Relaxed structures: Ti4RhBi2

One point defect at a time was put into Ti4RhBi2: Ti vacancy; Bi-on-Rh antisite. The perfect cell has 28 atoms. Its lattice was held, and the atoms relaxed.

Ti4RhBi2 (C2/c), relaxed in r2SCAN:
{"group": "C2/c", "cell": {"a": 11.72, "b": 10.576, "c": 5.049, "beta": 115.52}, "sites": [["Bi", "8f", 0.1413, 0.3587, 0.1413], ["Rh", "4e", 0, 0, 0.25], ["Ti", "8f", 0.0836, 0.201, 0.5834], ["Ti", "8f", 0.201, 0.0836, 0.2007]]}

Ti4RhBi2 (C2/c), relaxed in PBEsol:
{"group": "C2/c", "cell": {"a": 11.599, "b": 10.463, "c": 5.006, "beta": 115.57}, "sites": [["Bi", "8f", 0.1388, 0.3611, 0.1388], ["Rh", "4e", 0, 0, 0.75], ["Ti", "8f", 0.0847, 0.2015, 0.5845], ["Ti", "8f", 0.2015, 0.0847, 0.2013]]}

A neutral Ti vacancy in Ti4RhBi2 (C2/c), 28-atom cell, relaxed in r2SCAN:
27
Lattice="-5.2881 5.2881 2.5245 5.2881 5.2881 2.5245 0 0 -10.0981" pbc="T T T"
Bi -1.463 3.788 -7.584
Ti 3.143 4.416 -7.558
Rh 0.064 0.074 -6.315
Rh -5.232 5.311 -6.287
Ti -0.848 2.117 -5.143
Ti -3.133 4.419 -5.062
Ti 0.878 8.466 -5.063
Bi 1.522 3.784 -4.98
Ti 3.173 6.156 -5.044
Bi -1.5 6.82 -5.045
Ti -3.17 6.187 -2.6
Ti -0.88 8.466 -2.568
Ti 0.851 2.064 -2.506
Bi -1.503 3.774 -2.507
Ti 3.178 4.428 -2.541
Bi 1.508 6.809 -2.53
Bi 1.518 3.769 -0.062
Ti -3.165 4.395 0.013
Ti 3.142 6.167 -0.012
Bi -1.51 6.785 -0.02
Ti 0.858 8.475 -0.017
Ti -0.88 2.123 0.116
Rh 5.163 5.248 1.275
Rh -0.005 10.538 1.274
Bi 1.485 6.772 2.527
Ti -0.898 8.434 2.533
Ti -3.192 6.154 2.593

A neutral Ti vacancy in Ti4RhBi2 (C2/c), 28-atom cell, relaxed in PBEsol:
27
Lattice="-5.2316 5.2316 2.5031 5.2316 5.2316 2.5031 0 0 -10.0125" pbc="T T T"
Rh 0.048 0.056 -8.737
Bi -1.409 3.761 -7.516
Ti 3.123 4.367 -7.493
Rh 0.052 0.073 -6.269
Ti -0.865 2.093 -5.078
Bi 1.479 3.761 -4.956
Ti -3.081 4.343 -5.02
Ti 3.115 6.111 -5.003
Bi -1.473 6.726 -4.999
Ti 0.879 8.377 -5.011
Ti -3.132 6.123 -2.573
Ti 0.862 2.059 -2.49
Bi -1.458 3.76 -2.49
Ti 3.141 4.373 -2.519
Bi 1.452 6.7 -2.509
Ti -0.876 8.384 -2.535
Bi 1.475 3.748 -0.042
Ti -3.118 4.332 0.018
Ti 3.104 6.108 -0.012
Bi -1.471 6.69 -0.02
Ti 0.859 8.379 -0.013
Ti -0.89 2.104 0.085
Rh 5.144 5.19 1.257
Rh 0.004 10.427 1.261
Bi 1.435 6.67 2.503
Ti -0.904 8.335 2.512
Ti -3.148 6.095 2.568

A neutral Bi-on-Rh antisite in Ti4RhBi2 (C2/c), 28-atom cell, relaxed in r2SCAN:
{"group": "C2", "cell": {"a": 11.72, "b": 10.576, "c": 10.098, "beta": 115.52}, "sites": [["Bi", "2a", 0, 0.9986, 0], ["Bi", "4c", 0.1389, 0.3582, 0.1972], ["Bi", "4c", 0.1392, 0.639, 0.4448], ["Bi", "4c", 0.1427, 0.6429, 0.9466], ["Bi", "4c", 0.1428, 0.36, 0.6941], ["Rh", "2b", 0, 0.0031, 0.5], ["Rh", "4c", 0.0015, 0.9997, 0.7452], ["Ti", "4c", 0.0843, 0.202, 0.418], ["Ti", "4c", 0.0857, 0.7982, 0.6655], ["Ti", "4c", 0.0876, 0.7865, 0.1775], ["Ti", "4c", 0.0883, 0.2122, 0.9117], ["Ti", "4c", 0.2001, 0.915, 0.4747], ["Ti", "4c", 0.2037, 0.0845, 0.7234], ["Ti", "4c", 0.2117, 0.0887, 0.2393], ["Ti", "4c", 0.2143, 0.9122, 0.9753]]}

A neutral Bi-on-Rh antisite in Ti4RhBi2 (C2/c), 28-atom cell, relaxed in PBEsol:
{"group": "C2", "cell": {"a": 11.599, "b": 10.463, "c": 10.013, "beta": 115.57}, "sites": [["Bi", "2a", 0, 0.9988, 0], ["Bi", "4c", 0.136, 0.3609, 0.1951], ["Bi", "4c", 0.1365, 0.6363, 0.4433], ["Bi", "4c", 0.1398, 0.64, 0.9451], ["Bi", "4c", 0.1402, 0.3629, 0.6932], ["Rh", "2b", 0, 0.0021, 0.5], ["Rh", "4c", 0.0009, 0.9998, 0.7443], ["Ti", "4c", 0.0857, 0.2032, 0.419], ["Ti", "4c", 0.0872, 0.7975, 0.6664], ["Ti", "4c", 0.089, 0.7872, 0.1782], ["Ti", "4c", 0.0898, 0.2115, 0.9117], ["Ti", "4c", 0.2014, 0.9134, 0.4756], ["Ti", "4c", 0.2042, 0.0857, 0.7238], ["Ti", "4c", 0.2112, 0.0904, 0.2394], ["Ti", "4c", 0.2135, 0.9108, 0.9742]]}
